Relaxed surfaces of SrSn2O3 (Pcca)

Miller indices refer to the conventional cell with roughly a = 5.7 Å, b = 9.3 Å, c = 10.0 Å. A slab's termination, or an adsorbate's site, needn't be the most stable one. Unless it was free, the lattice is the bulk crystal's, which may come from another functional.

A (010) slab (24 O, 16 Sn and 8 Sr atoms), relaxed in r2SCAN+rVV10:
48
Lattice="5.6861 0 0 0 9.831 0 0 0 30.5887" pbc="T T F"
Sn 0.783 0.891 7.694
Sn 4.903 4.025 7.694
Sn 2.06 5.806 7.694
Sn 3.626 8.94 7.694
O 2.456 0.474 8.894
O 0 2.458 8.874
O 3.23 4.441 8.894
O 0.387 5.39 8.894
O 2.843 7.373 8.874
O 5.299 9.357 8.894
Sr 4.274 1.22 10.47
Sr 1.412 3.696 10.47
Sr 4.255 6.135 10.47
Sr 1.431 8.611 10.47
O 0.417 0.48 12.048
O 2.843 2.458 12.047
O 5.269 4.435 12.048
O 2.426 5.396 12.048
O 0 7.373 12.047
O 3.26 9.351 12.048
Sn 2.095 0.888 13.244
Sn 3.591 4.027 13.244
Sn 0.748 5.804 13.244
Sn 4.938 8.943 13.244
Sn 0.748 0.888 17.345
Sn 4.938 4.027 17.345
Sn 2.095 5.804 17.345
Sn 3.591 8.943 17.345
O 2.426 0.48 18.541
O 0 2.458 18.542
O 3.26 4.435 18.541
O 0.417 5.396 18.541
O 2.843 7.373 18.542
O 5.269 9.351 18.541
Sr 4.255 1.22 20.119
Sr 1.431 3.696 20.119
Sr 4.274 6.135 20.119
Sr 1.412 8.611 20.119
O 0.387 0.474 21.695
O 2.843 2.458 21.714
O 5.299 4.441 21.695
O 2.456 5.39 21.695
O 0 7.373 21.714
O 3.23 9.357 21.695
Sn 2.06 0.891 22.894
Sn 3.626 4.025 22.894
Sn 0.783 5.806 22.894
Sn 4.903 8.94 22.894
